Relaxed surfaces of NiPdSi (P-62m)

Miller indices refer to the conventional cell with roughly a = 6.0 Å, c = 3.5 Å. A slab's termination, or an adsorbate's site, needn't be the most stable one. Unless it was free, the lattice is the bulk crystal's, which may come from another functional.

A (11-21) slab (15 Ni, 15 Pd and 15 Si atoms), relaxed in PBEsol with the first 15 atoms held:
45
Lattice="6.9882 0 0 -0.8947 6.9307 0 0 0 24.5634" pbc="T T F"
Si 0.866 0.986 10.568
Ni 2.397 2.726 10.555
Si 6.093 4.281 11.71
Si 3.466 6.591 11.71
Pd 4.708 2.166 11.936
Pd 1.545 4.947 11.936
Ni 2.397 0.718 12.288
Ni 0.405 2.469 12.288
Pd 5.905 6.717 12.402
Ni 4.13 4.697 12.841
Si 2.599 2.957 12.853
Si 6.093 1.632 13.996
Si 0.838 6.252 13.996
Pd 6.441 4.137 14.221
Pd 3.278 6.918 14.221
Si 2.701 0.332 7.241
Si -0.017 2.721 7.241
Pd 5.016 1.072 7.444
Pd 0.421 5.112 7.444
Pd 2.464 2.802 7.729
Ni 5.013 3.749 7.745
Ni 3.076 5.452 7.745
Ni 0.689 0.783 8.218
Si 5.251 5.972 8.156
Si 4.32 2.323 9.374
Si 1.751 4.581 9.374
Pd 2.974 0.166 9.725
Pd -0.216 2.971 9.725
Ni 5.665 0.487 9.989
Ni -0.242 5.681 9.989
Pd 4.18 4.755 10.121
Ni 4.13 2.666 14.561
Ni 2.116 4.437 14.561
Pd 1.537 1.749 14.665
Si 4.321 4.915 15.143
Ni 5.865 6.671 15.092
Si 3.543 1.333 16.423
Pd 5.939 2.03 16.445
Si 0.868 3.684 16.423
Pd 1.253 6.15 16.445
Ni 5.878 4.745 16.807
Ni 3.954 6.437 16.807
Pd 3.27 3.719 16.893
Ni 1.492 1.697 17.281
Si 0.015 0.017 17.356

A (21-31) slab (18 Ni, 18 Pd and 18 Si atoms), relaxed in PBEsol with the first 23 atoms held:
54
Lattice="6.9882 0 0 0.8382 9.1903 0 0 0 24.3421" pbc="T T F"
Ni 2.397 1.407 10.309
Si 2.599 3.716 10.299
Si 0.838 7.192 10.587
Pd 3.278 7.893 10.64
Pd 6.8 0.533 10.651
Pd 6.441 5.199 11.331
Ni 2.138 5.581 11.597
Ni 5.863 7.876 11.578
Si 6.093 2.717 11.736
Ni 4.13 3.884 12.032
Si 4.332 6.193 12.023
Si 1.733 0.479 12.31
Pd 4.173 1.18 12.363
Pd 1.545 3.01 12.374
Pd 1.186 7.677 13.055
Ni 6.758 1.163 13.301
Ni 3.871 8.058 13.32
Si 0.838 5.194 13.459
Si 6.065 8.671 13.746
Ni 5.863 6.362 13.755
Si 3.466 2.957 14.033
Pd 5.905 3.657 14.086
Pd 3.278 5.488 14.097
Si 4.327 2.125 7.267
Pd 6.576 2.963 7.452
Pd 4.187 4.665 7.511
Pd 3.003 0.143 7.986
Ni 5.671 0.543 8.195
Ni 2.376 2.847 8.164
Si 3.415 6.926 8.241
Si 0.863 1.182 8.483
Ni 1.466 8.094 8.607
Pd 5.863 7.253 8.826
Si 6.184 4.839 8.853
Pd 1.558 5.378 8.856
Pd 4.718 2.705 9.696
Ni 0.426 3.101 9.895
Ni 4.141 5.424 9.905
Si 4.366 0.213 9.995
Pd 2.043 0.971 14.734
Ni 4.798 1.351 15.003
Ni 1.486 3.617 14.965
Si 2.609 7.761 15.309
Ni 7.605 8.87 15.441
Si 6.893 1.931 15.601
Pd 0.737 6.185 15.706
Pd 5.003 8.057 15.84
Si 5.304 5.569 15.892
Pd 3.946 3.512 16.366
Ni 6.657 3.899 16.671
Ni 3.282 6.13 16.678
Si 3.496 1.004 16.777
Ni 1.643 2.252 17.035
Si 1.826 4.499 17.086

A (10-10) slab (9 Ni, 9 Pd and 9 Si atoms), relaxed in PBEsol:
27
Lattice="3.4799 0 0 0 6.0601 0 0 0 28.9885" pbc="T T F"
Pd 1.74 1.458 7.301
Si 0 3.079 7.529
Ni 0 5.3 7.945
Si 1.74 6.053 9.207
Ni 0 1.508 9.288
Pd 1.74 3.638 9.25
Ni 0 5.27 10.573
Si 0 3.006 11.006
Pd 1.74 1.174 11.354
Pd 1.74 4.203 12.385
Si 0 6.022 12.745
Ni 0 2.223 13.17
Pd 1.74 0.555 14.494
Si 1.74 2.991 14.494
Ni 0 4.521 14.494
Ni 0 2.223 15.818
Si 0 6.022 16.243
Pd 1.74 4.203 16.604
Pd 1.74 1.174 17.634
Si 0 3.006 17.982
Ni 0 5.27 18.415
Ni 0 1.508 19.701
Pd 1.74 3.638 19.738
Si 1.74 6.053 19.781
Ni 0 5.3 21.044
Si 0 3.079 21.459
Pd 1.74 1.458 21.688

A (20-21) slab (30 Ni, 30 Pd and 30 Si atoms), relaxed in PBEsol:
90
Lattice="6.0601 0 0 0 17.4337 0 0 0 24.756" pbc="T T F"
Ni 4.643 17.279 7.331
Si 2.992 3.806 7.94
Si 6.055 12.508 7.948
Pd 4.934 14.713 7.928
Pd 1.874 6.049 7.989
Si 0.033 1.376 8.13
Ni 0.772 3.542 8.221
Ni 3.802 7.919 8.216
Si 3.12 10.08 8.188
Ni 3.843 12.233 8.238
Ni 0.763 16.633 8.208
Pd 2.456 1.328 8.252
Pd 5.512 10.026 8.281
Si 5.999 7.536 8.425
Si 2.987 16.272 8.406
Pd 4.759 5.386 8.568
Pd 1.771 14.103 8.561
Ni 4.551 2.736 9.191
Ni 1.558 11.454 9.186
Pd 1.719 8.782 9.677
Pd 4.846 0.099 9.919
Si 3.044 6.634 9.949
Si 0.016 15.315 9.91
Ni 0.744 1.966 10.294
Si 6.024 4.17 10.251
Ni 0.728 6.338 10.301
Ni 3.778 10.676 10.329
Si 3.015 12.886 10.265
Ni 3.77 15.054 10.268
Pd 2.419 4.123 10.398
Pd 5.462 12.848 10.401
Si 3.033 1.712 10.606
Si 0.036 10.44 10.606
Pd 4.863 8.231 10.698
Pd 1.841 16.938 10.659
Ni 1.484 14.276 11.342
Ni 4.511 5.564 11.353
Si 6.048 0.666 11.996
Pd 4.83 2.903 11.967
Si 2.994 9.351 11.964
Pd 1.803 11.628 11.971
Ni 0.753 9.128 12.34
Ni 3.761 0.429 12.371
Ni 0.731 4.747 12.385
Pd 2.42 6.938 12.397
Si 6.045 6.94 12.394
Ni 3.783 13.481 12.416
Si 3.015 15.669 12.362
Pd 5.45 15.672 12.359
Pd 1.8 2.273 12.789
Si 3.018 4.509 12.76
Pd 4.833 10.981 12.785
Si 6.024 13.259 12.792
Ni 4.515 8.333 13.414
Ni 1.481 17.045 13.403
Pd 4.871 5.671 14.097
Pd 1.833 14.379 14.058
Si 0.002 3.464 14.15
Si 3.066 12.169 14.15
Pd 5.449 1.053 14.358
Pd 2.432 9.761 14.355
Ni 0.748 11.934 14.427
Si 2.994 1.005 14.505
Ni 3.774 3.21 14.462
Ni 0.74 7.556 14.488
Si 6.045 9.723 14.491
Ni 3.758 16.271 14.455
Pd 1.816 5.076 14.837
Si 3.046 7.295 14.846
Si 0.014 15.975 14.807
Pd 4.749 13.827 15.079
Ni 1.521 2.439 15.565
Ni 4.588 11.155 15.57
Pd 4.801 8.506 16.195
Pd 1.729 17.223 16.188
Si 2.969 15.074 16.331
Si 6.017 6.337 16.35
Ni 3.802 1.634 16.535
Pd 5.486 3.848 16.504
Ni 3.793 5.977 16.548
Ni 0.813 10.376 16.518
Pd 2.482 12.583 16.475
Ni 0.771 14.69 16.54
Si 3.063 3.8 16.626
Si 0.09 12.53 16.568
Si 6.022 1.369 16.816
Pd 1.904 7.896 16.828
Si 3.025 10.102 16.808
Pd 4.904 16.561 16.767
Ni 1.613 5.331 17.425

A (21-31) slab (18 Ni, 18 Pd and 18 Si atoms), relaxed in PBEsol with the first 21 atoms held:
54
Lattice="6.9882 0 0 0.8382 9.1903 0 0 0 24.684" pbc="T T F"
Si 0.838 7.192 10.587
Pd 3.278 7.893 10.64
Pd 6.8 0.533 10.651
Pd 6.441 5.199 11.331
Ni 2.138 5.581 11.597
Ni 5.863 7.876 11.578
Si 6.093 2.717 11.736
Ni 4.13 3.884 12.032
Si 4.332 6.193 12.023
Si 1.733 0.479 12.31
Pd 4.173 1.18 12.363
Pd 1.545 3.01 12.374
Pd 1.186 7.677 13.055
Ni 6.758 1.163 13.301
Ni 3.871 8.058 13.32
Si 0.838 5.194 13.459
Si 6.065 8.671 13.746
Ni 5.863 6.362 13.755
Si 3.466 2.957 14.033
Pd 5.905 3.657 14.086
Pd 3.278 5.488 14.097
Si 4.335 2.031 7.304
Pd 6.559 2.938 7.478
Pd 2.989 0.119 7.998
Ni 5.693 0.503 8.212
Ni 2.4 2.825 8.172
Si 3.396 6.956 8.331
Si 0.874 1.18 8.494
Ni 1.446 8.097 8.61
Pd 5.873 7.239 8.848
Si 6.147 4.811 8.875
Pd 1.513 5.402 8.892
Pd 4.718 2.774 9.632
Ni 4.132 5.403 9.811
Ni 0.441 3.093 9.899
Si 4.368 0.226 9.999
Ni 2.398 1.396 10.327
Si 2.6 3.731 10.271
Pd 2.069 0.946 14.761
Ni 4.762 1.351 14.966
Ni 1.503 3.628 14.977
Si 2.573 7.723 15.296
Si 6.951 1.939 15.477
Ni 7.59 8.849 15.465
Pd 0.686 6.145 15.741
Pd 4.968 8.051 15.843
Si 5.271 5.547 15.894
Pd 3.886 3.503 16.41
Ni 6.589 3.834 16.717
Ni 3.235 6.1 16.679
Si 3.478 1.008 16.855
Ni 1.559 2.205 17.082
Si 1.761 4.462 17.119
Pd 5.735 1.417 17.378

A (20-21) slab (15 Ni, 15 Pd and 15 Si atoms), relaxed in PBEsol with the first 16 atoms held:
45
Lattice="6.0601 0 0 3.0301 8.7169 0 0 0 24.122" pbc="T T F"
Ni 0.766 1.98 10.294
Pd 2.432 4.168 10.283
Si 6.06 4.168 10.283
Ni 6.826 6.356 10.271
Si 3.03 1.725 10.632
Pd 4.844 8.214 10.696
Ni 4.529 5.557 11.33
Si 6.06 0.672 12.029
Pd 4.844 2.9 11.964
Ni 3.796 0.417 12.367
Ni 6.826 4.758 12.389
Pd 2.432 6.946 12.378
Si 6.06 6.946 12.378
Si 3.03 4.504 12.727
Pd 1.814 2.276 12.792
Ni 4.529 8.336 13.426
Ni 7.687 8.557 7.344
Si 3.029 3.767 7.895
Pd 7.972 5.99 7.921
Si 6.106 1.372 8.139
Ni 6.847 3.528 8.218
Ni 3.808 7.915 8.21
Pd 2.477 1.315 8.272
Si 6.029 7.545 8.417
Pd 4.801 5.378 8.568
Ni 4.569 2.738 9.208
Pd 4.858 0.114 9.93
Si 3.053 6.615 9.91
Si 6.102 3.46 14.147
Pd 4.868 5.659 14.051
Pd 5.471 1.057 14.38
Ni 3.781 3.216 14.42
Si 3.022 1.003 14.509
Ni 6.807 7.552 14.465
Si 3.061 7.249 14.816
Pd 7.795 5.099 15.062
Ni 1.556 2.428 15.581
Pd 4.789 8.49 16.192
Si 6.017 6.33 16.324
Ni 3.845 1.644 16.531
Pd 5.512 3.846 16.469
Ni 3.816 5.954 16.538
Si 3.119 3.799 16.569
Si 6.056 1.347 16.822
Pd 7.955 7.828 16.773

A (11-20) slab (12 Ni, 12 Pd and 12 Si atoms), relaxed in PBEsol with the first 15 atoms held:
36
Lattice="3.4799 0 0 0 10.4965 0 0 0 25.6674" pbc="T T F"
Pd 1.74 3.142 10.486
Pd 1.74 7.354 10.486
Pd 1.74 0 11.103
Si 0 1.749 11.702
Si 1.74 5.248 11.702
Si 0 8.747 11.702
Ni 0 3.922 12.467
Ni 0 6.575 12.467
Ni 0 0 13.2
Pd 1.74 2.106 13.516
Pd 1.74 8.39 13.516
Pd 1.74 5.248 14.133
Si 1.74 0 14.732
Si 0 3.499 14.732
Si 0 6.998 14.732
Ni 0 0 7.283
Pd 1.74 2.201 7.653
Pd 1.74 8.295 7.653
Pd 1.74 5.248 8.113
Si 0 3.527 8.587
Si 0 6.97 8.587
Si 1.74 0 8.654
Ni 0 1.326 9.473
Ni 0 9.17 9.473
Ni 0 5.248 10.168
Ni 0 1.319 15.476
Ni 0 9.177 15.476
Ni 0 5.248 16.233
Pd 1.74 3.126 16.547
Pd 1.74 7.37 16.547
Pd 1.74 0 17.201
Si 0 1.724 17.744
Si 0 8.772 17.744
Si 1.74 5.248 17.873
Ni 0 3.905 18.396
Ni 0 6.591 18.396

A (11-22) slab (21 Ni, 21 Pd and 21 Si atoms), relaxed in PBEsol with the first 24 atoms held:
63
Lattice="6.9882 0 0 0 10.4965 0 0 0 25.1498" pbc="T T F"
Si 0.866 0 10.763
Si 4.361 1.749 10.763
Si 4.361 8.747 10.763
Ni 3.697 3.922 11.145
Ni 3.697 6.575 11.145
Ni 3.061 0 11.51
Pd 6.281 3.142 11.667
Pd 6.281 7.354 11.667
Pd 5.746 0 11.974
Si 1.733 3.499 12.272
Si 5.227 5.248 12.272
Si 1.733 6.998 12.272
Ni 1.069 1.326 12.653
Ni 1.069 9.17 12.653
Ni 0.433 5.248 13.018
Pd 3.654 2.106 13.176
Pd 3.654 8.39 13.176
Pd 3.118 5.248 13.483
Si 2.599 0 13.781
Si 6.093 1.749 13.781
Si 6.093 8.747 13.781
Ni 5.429 3.922 14.162
Ni 5.429 6.575 14.162
Ni 4.794 0 14.527
Pd 0.316 2.068 7.362
Pd 0.316 8.428 7.362
Si 6.261 0 7.787
Si 2.67 1.821 7.839
Si 2.67 8.676 7.839
Ni 2.027 3.923 8.277
Ni 2.027 6.574 8.277
Ni 1.483 0 8.511
Pd 4.57 3.064 8.687
Pd 4.57 7.432 8.687
Pd 4.119 0 8.787
Si 6.971 3.574 9.177
Si 3.585 5.248 9.155
Si 6.971 6.923 9.177
Ni 6.333 1.328 9.675
Ni 6.333 9.169 9.675
Ni 5.681 5.248 9.985
Pd 1.902 2.111 10.233
Pd 1.902 8.385 10.233
Pd 1.378 5.248 10.485
Pd 1.058 3.119 14.653
Pd 1.058 7.378 14.653
Pd 0.489 0 14.924
Si 6.982 5.248 15.246
Si 3.476 3.518 15.416
Si 3.476 6.979 15.416
Ni 2.792 1.365 15.672
Ni 2.792 9.131 15.672
Ni 2.141 5.248 15.997
Pd 5.373 2.124 16.16
Pd 5.373 8.373 16.16
Pd 4.845 5.248 16.421
Si 4.301 0 16.825
Si 0.786 1.804 16.834
Si 0.786 8.693 16.834
Ni 0.137 3.959 17.034
Ni 0.137 6.537 17.034
Ni 6.475 0 17.33
Pd 2.088 0 17.763

A (10-11) slab (24 Ni, 24 Pd and 24 Si atoms), relaxed in PBEsol:
72
Lattice="6.0601 0 0 0 12.5943 0 0 0 25.8811" pbc="T T F"
Ni 4.517 0.084 7.34
Pd 4.767 2.749 7.623
Pd 1.838 9.111 7.615
Ni 3.807 5.241 8.037
Si 3.028 11.165 8.046
Ni 0.784 11.555 8.005
Si 5.966 4.845 8.14
Si 0.066 1.005 8.55
Si 3.07 7.293 8.529
Pd 2.469 0.991 8.642
Pd 5.51 7.233 8.646
Si 2.984 3.401 9.045
Si 6.04 9.676 8.971
Ni 0.771 3.064 9.299
Ni 3.839 9.343 9.276
Pd 1.734 5.544 9.63
Pd 4.856 11.782 9.797
Ni 4.54 1.908 10.085
Ni 1.509 8.22 10.053
Pd 1.848 10.953 10.348
Pd 4.816 4.634 10.419
Ni 0.763 0.822 10.758
Ni 3.765 7.094 10.758
Si 3.037 0.46 11.006
Si 6.059 6.776 11.003
Pd 5.468 9.188 11.448
Si 0.004 2.88 11.505
Pd 2.436 2.889 11.482
Si 3.045 9.176 11.48
Si 3 5.302 11.981
Si 0.007 11.598 11.969
Ni 0.769 4.959 12.202
Ni 3.808 11.24 12.217
Pd 4.861 1.119 12.678
Pd 1.805 7.437 12.666
Ni 1.496 10.143 12.912
Ni 4.527 3.846 12.969
Pd 1.831 0.276 13.203
Pd 4.835 6.553 13.215
Ni 0.778 2.75 13.665
Ni 3.799 9.031 13.679
Si 3.037 2.391 13.912
Si 6.03 8.688 13.9
Si 0.015 4.814 14.401
Pd 2.438 4.801 14.433
Si 3.034 11.109 14.376
Pd 5.466 11.1 14.399
Si 0.007 0.935 14.876
Si 3.029 7.214 14.878
Ni 3.794 0.573 15.124
Ni 0.735 6.896 15.123
Pd 4.878 3.036 15.533
Pd 1.786 9.356 15.462
Ni 4.539 5.77 15.828
Ni 1.51 12.082 15.796
Pd 1.826 2.208 16.085
Pd 4.764 8.446 16.251
Ni 0.809 4.647 16.605
Ni 3.801 10.926 16.582
Si 6.014 10.588 16.836
Si 3.01 4.313 16.91
Pd 5.499 0.404 17.239
Pd 2.48 6.757 17.235
Si 3.096 0.39 17.331
Si 0.04 6.696 17.352
Si 2.936 9.144 17.741
Si 6.058 2.824 17.836
Ni 0.777 8.748 17.844
Ni 3.814 2.434 17.876
Pd 4.868 4.879 18.266
Pd 1.736 11.24 18.258
Ni 1.487 1.311 18.541

A (30-31) slab (21 Ni, 21 Pd and 21 Si atoms), relaxed in PBEsol with the first 24 atoms held:
63
Lattice="6.0601 0 0 3.0301 11.6847 0 0 0 25.2211" pbc="T T F"
Ni 6.826 9.923 10.644
Pd 1.814 0.143 10.729
Pd 2.432 7.773 11.048
Si 6.06 7.773 11.048
Pd 4.844 3.718 11.366
Ni 6.826 5.623 11.451
Si 6.06 1.538 11.829
Si 3.03 5.433 11.829
Ni 4.529 9.327 11.829
Ni 3.796 1.348 12.207
Pd 1.814 3.252 12.292
Si 6.06 10.882 12.611
Pd 8.492 10.882 12.611
Pd 4.844 6.827 12.929
Ni 6.826 8.732 13.014
Ni 1.499 0.752 13.392
Si 6.06 4.647 13.392
Si 3.03 8.542 13.392
Ni 3.796 4.457 13.77
Pd 1.814 6.362 13.855
Si 3.03 2.306 14.174
Pd 5.462 2.306 14.174
Pd 4.844 9.936 14.492
Ni 3.796 0.156 14.577
Si 3.01 3.704 7.303
Ni 7.659 11.601 7.359
Ni 6.858 3.611 7.611
Pd 4.553 5.483 7.767
Si 6.126 1.488 7.898
Pd 2.468 1.438 8.04
Ni 3.797 11.052 8.33
Pd 7.952 9.191 8.363
Si 6.021 10.753 8.612
Ni 4.602 3.002 8.707
Si 3.003 7.052 8.683
Ni 6.819 6.809 9.093
Pd 4.829 8.646 9.109
Si 6.045 4.686 9.449
Pd 2.417 4.699 9.505
Pd 4.877 0.582 9.877
Ni 0.774 2.519 9.92
Si 3.059 10.091 10.246
Si 3.043 2.315 10.259
Ni 4.534 6.234 10.299
Ni 1.505 3.84 14.92
Si 6.098 7.748 14.966
Si 3.069 11.636 14.959
Ni 3.807 7.552 15.267
Pd 7.815 9.558 15.557
Pd 5.456 5.36 15.722
Si 3.027 5.379 15.777
Pd 1.788 1.424 16.118
Ni 3.791 3.249 16.133
Si 6.029 2.992 16.541
Ni 7.665 7.063 16.527
Si 6.021 11.004 16.609
Pd 4.923 0.814 16.828
Ni 3.816 10.695 16.892
Pd 5.529 8.64 17.162
Si 3.145 8.585 17.268
Pd 1.53 4.563 17.448
Ni 3.865 6.482 17.595
Si 6.067 6.356 17.909

A (0001) slab (9 Ni, 9 Pd and 9 Si atoms), relaxed in PBEsol with the first 9 atoms held:
27
Lattice="6.0601 0 0 -3.0301 5.2482 0 0 0 22.9798" pbc="T T F"
Ni 4.529 0 10.62
Ni 0.766 1.326 10.62
Si 3.03 1.749 10.62
Si 0 3.499 10.62
Ni -2.264 3.922 10.62
Si 0 0 12.36
Pd 2.432 0 12.36
Pd -1.216 2.106 12.36
Pd 1.814 3.142 12.36
Si 3.03 1.749 7.136
Si 0 3.499 7.136
Ni 4.488 0 7.216
Ni 0.786 1.361 7.216
Ni -2.244 3.887 7.216
Si 0 0 8.869
Pd 2.438 0 8.88
Pd -1.219 2.111 8.88
Pd 1.811 3.137 8.88
Ni 4.527 0 14.079
Ni 0.767 1.328 14.079
Ni -2.263 3.92 14.079
Si 3.03 1.749 14.172
Si 0 3.499 14.172
Pd 2.398 0 15.724
Pd -1.199 2.077 15.724
Pd 1.831 3.171 15.724
Si 0 0 15.817
